Relaxed structures: In0.4375Ga0.5625Sb/In0.875Al0.125Sb on In0.25Al0.75Sb(001)

Each layer is strained to the substrate's lattice, and an alloy is one quasirandom cell.

Bulk In0.4375Ga0.5625Sb, strained in its (001) plane (9 Ga, 7 In and 16 Sb atoms), relaxed in r2SCAN+rVV10:
32
Lattice="8.8459 0 0 0 8.8459 0 0 0 12.6535" pbc="T T T"
Ga 4.459 4.455 0.848
In 8.811 4.463 0.837
In 8.813 8.806 0.838
Ga 4.462 8.808 0.858
Sb 2.309 4.524 2.372
Sb 2.298 8.74 2.397
Sb 6.553 0 2.504
Sb 6.535 4.424 2.478
In 2.255 2.223 3.977
Ga 6.58 2.229 3.987
Ga 2.264 6.616 3.975
Ga 6.591 6.619 3.982
Sb 0.003 6.555 5.409
Sb 8.742 2.3 5.511
Sb 4.428 6.633 5.535
Sb 4.519 2.209 5.636
Ga 4.451 4.454 7.068
Ga 8.807 4.462 7.053
Ga 4.46 8.812 7.071
In 8.811 8.816 7.071
Sb 2.217 4.426 8.506
Sb 2.317 0.003 8.592
Sb 6.616 4.522 8.616
Sb 6.529 8.747 8.703
In 2.279 2.238 10.257
In 6.577 2.233 10.259
In 2.268 6.613 10.254
Ga 6.571 6.612 10.253
Sb 8.742 6.634 11.741
Sb 0.006 2.212 11.859
Sb 4.523 6.619 11.947
Sb 4.429 2.219 12.062

Bulk In0.875Al0.125Sb, strained in its (001) plane (In0.875Al0.125Sb), relaxed in r2SCAN+rVV10:
{"group": "C2", "cell": {"a": 12.51, "b": 12.51, "c": 13.429, "beta": 90.0}, "sites": [["Al", "4c", 0.1231, 0.6255, 0.3769], ["In", "4c", 0.1231, 0.6243, 0.8732], ["In", "4c", 0.1243, 0.3768, 0.1268], ["In", "4c", 0.1245, 0.8733, 0.623], ["In", "4c", 0.1256, 0.8731, 0.1268], ["In", "4c", 0.1256, 0.3769, 0.6235], ["In", "4c", 0.127, 0.1256, 0.8731], ["In", "4c", 0.127, 0.1244, 0.3769], ["Sb", "2a", 0, 0.251, 0], ["Sb", "2a", 0, 0.7498, 0], ["Sb", "2b", 0, 0.2499, 0.5], ["Sb", "2b", 0, 0.7405, 0.5], ["Sb", "4c", 0.0007, 0.9995, 0.2515], ["Sb", "4c", 0.0047, 0.505, 0.2563], ["Sb", "4c", 0.2444, 0.7458, 0.2577], ["Sb", "4c", 0.2451, 0.5048, 0.4938], ["Sb", "4c", 0.2493, 0.4995, 0.9987], ["Sb", "4c", 0.25, 0.7499, 0.7499]]}

A superlattice of the two layers (3 Al, 14 Ga, 31 In and 48 Sb atoms), relaxed in r2SCAN:
96
Lattice="8.8459 0 0 0 8.8459 0 0 0 39.1239" pbc="T T T"
Ga 4.439 4.436 0.794
In 8.83 4.433 0.806
Ga 4.438 8.833 0.831
In 8.829 8.834 0.76
Sb 6.562 0.006 2.437
Sb 6.53 4.418 2.417
Sb 2.314 4.498 2.356
Sb 2.283 8.763 2.373
Ga 6.576 2.227 3.939
Ga 2.26 6.617 3.928
Ga 6.591 6.62 3.922
In 2.249 2.219 3.977
Sb 8.844 6.556 5.365
Sb 8.726 2.299 5.484
Sb 4.43 6.634 5.487
Sb 4.527 2.207 5.607
Ga 4.453 4.457 7.033
Ga 8.801 4.465 7.015
Ga 4.462 8.807 7.037
In 8.806 8.812 7.04
Sb 2.212 4.427 8.471
Sb 2.317 0.002 8.559
Sb 6.617 4.524 8.586
Sb 6.526 8.745 8.675
In 2.28 2.239 10.228
In 6.579 2.234 10.232
In 2.264 6.613 10.225
Ga 6.568 6.611 10.225
Sb 8.737 6.644 11.717
Sb 0.007 2.199 11.838
Sb 4.522 6.611 11.916
Sb 4.431 2.227 12.035
In 8.807 4.464 13.45
Ga 4.462 4.458 13.494
Ga 4.463 8.805 13.466
In 8.806 8.801 13.493
Sb 2.295 4.532 14.998
Sb 2.32 8.729 15.02
Sb 6.55 4.426 15.119
Sb 6.522 8.841 15.144
In 2.261 2.219 16.577
Ga 6.564 2.226 16.629
Ga 2.275 6.616 16.616
Ga 6.583 6.619 16.636
Sb 0.013 6.631 18.041
Sb 8.757 2.211 18.103
Sb 4.421 6.554 18.207
Sb 4.493 2.293 18.273
Al 4.435 4.438 19.844
In 8.838 4.438 19.789
In 8.835 8.828 19.78
In 4.432 8.829 19.851
Sb 2.284 4.41 21.419
Sb 6.565 4.445 21.433
Sb 2.189 0.015 21.503
Sb 6.656 8.831 21.517
In 2.218 2.235 23.203
In 6.633 2.237 23.157
In 2.216 6.614 23.154
In 6.632 6.615 23.193
Sb 4.449 2.215 24.896
Sb 8.825 2.223 24.891
Sb 0.01 6.624 24.868
Sb 4.415 6.634 24.873
In 4.447 4.438 26.586
In 8.824 4.436 26.59
In 4.446 8.834 26.586
In 8.824 8.833 26.589
Sb 2.212 4.423 28.244
Sb 2.22 0.003 28.262
Sb 6.636 4.512 28.329
Sb 6.627 8.758 28.346
In 2.228 2.225 29.949
In 6.626 2.222 29.944
Al 6.625 6.622 29.949
In 2.224 6.624 29.952
Sb 8.76 6.632 31.541
Sb 0.005 2.211 31.624
Sb 4.511 6.551 31.584
Sb 4.426 2.298 31.666
Al 4.439 4.444 33.23
In 4.436 8.827 33.228
In 8.836 4.444 33.294
In 8.834 8.822 33.288
Sb 2.331 4.447 34.857
Sb 6.519 4.414 34.879
Sb 2.241 8.826 34.942
Sb 6.607 0.012 34.964
In 2.287 2.235 36.595
In 6.566 2.235 36.644
In 2.289 6.613 36.636
In 6.567 6.613 36.6
Sb 0.016 2.234 38.222
Sb 8.833 6.61 38.204
Sb 4.413 2.206 38.449
Sb 4.45 6.64 38.429
